Relaxed structures from a DFT study of interstitial Ti in Ta2O5 (C2/c)

They can include metastable forms and reference structures, such as a clean host or a free molecule. Learned potentials proposed many of the starting structures, and made any amorphous part.

A periodic cell (O50Ta20Ti, charge +1, net moment 3 μB), relaxed in DD-RSH-CAM:
71
Lattice="6.4114 -7.3006 0.0282 -7.7548 -2.4335 5.341 -5.068 -7.3006 -5.3974" pbc="T T T"
Ta -0.767 -13.416 -4.105
Ta -3.589 -10.943 -3.96
O -5.38 -6.763 -4.028
Ta -3.583 -6.207 -3.883
O -1.762 -14.942 -3.358
O -1.766 -10.083 -3.351
O 2.156 -11.886 -2.814
O -4.24 -9.482 -2.824
O -0.764 -12.426 -2.565
O -7.185 -10.017 -2.613
O -0.804 -7.554 -2.574
O -3.245 -11.85 -2.043
O 3.148 -9.396 -1.959
O -3.275 -6.981 -2.012
Ta -7.816 -8.559 -1.482
Ta -1.422 -10.953 -1.428
O -6.051 -7.881 -1.361
Ta -1.405 -6.077 -1.429
Ta -4.151 -13.416 -1.326
O -6.029 -12.776 -1.308
O 0.367 -10.304 -1.323
O 0.354 -5.41 -1.305
Ta 2.149 -10.921 -1.184
Ta -4.278 -8.556 -1.244
Ta 2.142 -6.066 -1.207
O -2.438 -14.295 -0.708
O -8.854 -11.84 -0.725
O -2.427 -9.411 -0.677
O -2.433 -4.54 -0.681
O 4.003 -6.949 -0.634
O -4.915 -10.04 -0.163
O -4.929 -14.898 -0.092
O 1.514 -7.571 -0.096
O -4.917 -5.149 -0.147
O 1.497 -2.711 -0.123
O -1.527 -11.931 0.111
O -7.878 -9.488 0.082
O -1.453 -7.046 0.119
O -1.442 -2.186 0.121
O -7.784 -14.298 0.153
O -10.363 -10.11 0.623
O -3.934 -2.797 0.648
Ti -6.025 -13.37 0.722
O -4.014 -12.62 0.688
O -3.941 -7.657 0.663
O 2.513 -5.193 0.702
Ta -8.565 -10.949 1.219
Ta -2.077 -8.527 1.241
Ta -8.527 -6.113 1.243
Ta -2.061 -3.682 1.228
O -6.79 -11.613 1.345
O -0.31 -9.214 1.327
O -6.742 -6.761 1.305
Ta 1.463 -8.552 1.438
Ta -4.958 -6.122 1.394
O -0.299 -4.34 1.361
Ta -4.899 -10.874 1.476
O -3.085 -10.055 2.034
O -9.532 -7.657 1.992
O -3.107 -5.21 1.987
O 0.79 -7.08 2.539
O -5.598 -4.631 2.525
O -5.626 -9.439 2.586
O -2.102 -7.559 2.794
O -8.541 -5.129 2.771
O -4.606 -2.122 3.33
O -4.597 -6.963 3.351
Ta -2.758 -10.939 3.946
Ta -2.799 -6.062 3.854
O -0.979 -10.299 4.038
Ta -5.612 -3.667 4.063

A periodic cell (O50Ta20Ti), relaxed in HSE06:
71
Lattice="6.4114 -7.3006 0.0282 -7.7548 -2.4335 5.341 -5.068 -7.3006 -5.3974" pbc="T T T"
Ta -0.757 -13.41 -4.093
Ta -3.604 -10.965 -3.961
O -5.379 -6.799 -4.006
Ta -3.584 -6.213 -3.892
O -1.742 -14.965 -3.358
O -1.76 -10.092 -3.364
O 2.091 -11.797 -2.922
O -4.25 -9.463 -2.841
O -7.165 -10.031 -2.597
O -0.818 -7.565 -2.573
O -0.758 -12.446 -2.527
O -3.243 -11.797 -2.023
O 3.154 -9.406 -1.978
O -3.299 -6.95 -2.002
Ta -7.816 -8.546 -1.469
O -6.012 -12.721 -1.424
Ta -1.419 -10.949 -1.418
O -6.048 -7.856 -1.352
Ta -1.392 -6.088 -1.429
Ta -4.154 -13.365 -1.257
O 0.368 -10.278 -1.292
O 0.358 -5.392 -1.322
Ta 2.147 -10.938 -1.205
Ta -4.274 -8.55 -1.248
Ta 2.157 -6.072 -1.233
O -2.394 -14.307 -0.689
O -8.89 -11.818 -0.729
O -2.429 -9.395 -0.683
O -2.443 -4.541 -0.709
O 3.996 -6.956 -0.641
O -4.945 -10.044 -0.181
O -4.927 -5.18 -0.183
O -4.958 -14.922 -0.104
O 1.488 -7.565 -0.107
O 1.477 -2.715 -0.129
O -1.493 -11.923 0.139
O -7.841 -9.513 0.096
O -1.44 -7.043 0.137
O -1.435 -2.178 0.129
O -7.779 -14.33 0.175
Ti -6.002 -13.265 0.564
O -10.377 -10.115 0.639
O -3.937 -2.799 0.639
O -3.944 -12.618 0.717
O -3.941 -7.672 0.675
O 2.504 -5.204 0.719
Ta -8.543 -10.987 1.203
Ta -2.088 -3.68 1.233
O -0.317 -9.246 1.342
Ta -2.078 -8.533 1.27
O -6.718 -6.811 1.309
Ta -8.494 -6.129 1.26
O -0.311 -4.36 1.336
Ta -4.907 -10.922 1.44
Ta -4.94 -6.128 1.397
O -6.779 -11.649 1.487
Ta 1.444 -8.511 1.462
O -3.082 -10.082 2.008
O -9.537 -7.659 1.985
O -3.13 -5.206 1.971
O -5.632 -4.621 2.503
O -5.625 -9.446 2.554
O 0.802 -7.095 2.568
O -2.104 -7.568 2.825
O -8.503 -5.151 2.804
O -4.623 -6.956 3.356
O -4.597 -2.133 3.352
Ta -2.766 -10.942 3.942
Ta -2.786 -6.037 3.899
O -0.995 -10.259 4.04
Ta -5.632 -3.662 4.052

A periodic cell (O50Ta20Ti), relaxed in DD-RSH-CAM:
71
Lattice="6.4114 -7.3006 0.0282 -7.7548 -2.4335 5.341 -5.068 -7.3006 -5.3974" pbc="T T T"
Ta -0.757 -13.406 -4.101
Ta -3.598 -10.958 -3.952
O -5.374 -6.769 -4.004
Ta -3.578 -6.207 -3.886
O -1.738 -14.954 -3.351
O -1.756 -10.087 -3.357
O 2.103 -11.806 -2.91
O -4.235 -9.472 -2.822
O -7.181 -10.025 -2.618
O -0.834 -7.557 -2.595
O -0.773 -12.438 -2.544
O -3.245 -11.811 -2.031
O 3.155 -9.414 -1.977
O -3.302 -6.956 -2.009
Ta -7.82 -8.555 -1.479
O -6.013 -12.758 -1.417
Ta -1.426 -10.954 -1.429
O -6.051 -7.891 -1.355
Ta -1.394 -6.097 -1.441
Ta -4.153 -13.376 -1.251
O 0.366 -10.316 -1.297
O 0.357 -5.425 -1.323
Ta 2.151 -10.943 -1.203
Ta -4.269 -8.551 -1.242
Ta 2.162 -6.073 -1.22
O -2.398 -14.32 -0.683
O -8.896 -11.827 -0.724
O -2.433 -9.406 -0.68
O -2.443 -4.55 -0.705
O 3.998 -6.962 -0.633
O -4.933 -10.029 -0.161
O -4.912 -5.17 -0.162
O -4.952 -14.908 -0.084
O 1.503 -7.555 -0.085
O 1.49 -2.702 -0.107
O -1.519 -11.933 0.118
O -7.847 -9.531 0.074
O -1.453 -7.054 0.115
O -1.449 -2.186 0.112
O -7.777 -14.338 0.161
Ti -6.01 -13.262 0.567
O -10.368 -10.102 0.636
O -3.937 -2.795 0.63
O -3.966 -12.61 0.712
O -3.942 -7.66 0.669
O 2.51 -5.193 0.715
Ta -8.54 -10.991 1.191
Ta -8.501 -6.122 1.249
Ta -2.091 -3.678 1.223
O -0.318 -9.213 1.34
Ta -2.084 -8.526 1.26
O -6.72 -6.773 1.31
O -0.31 -4.327 1.338
Ta -4.936 -6.119 1.408
O -6.766 -11.621 1.479
Ta -4.9 -10.908 1.451
Ta 1.449 -8.512 1.466
O -3.076 -10.074 2.016
O -9.539 -7.649 1.989
O -3.128 -5.198 1.976
O -5.616 -4.626 2.525
O -5.608 -9.449 2.58
O 0.817 -7.106 2.584
O -2.121 -7.56 2.804
O -8.518 -5.143 2.784
O -4.599 -2.14 3.347
O -4.624 -6.961 3.355
Ta -2.772 -10.948 3.936
Ta -2.79 -6.04 3.896
O -0.997 -10.291 4.042
Ta -5.629 -3.662 4.066
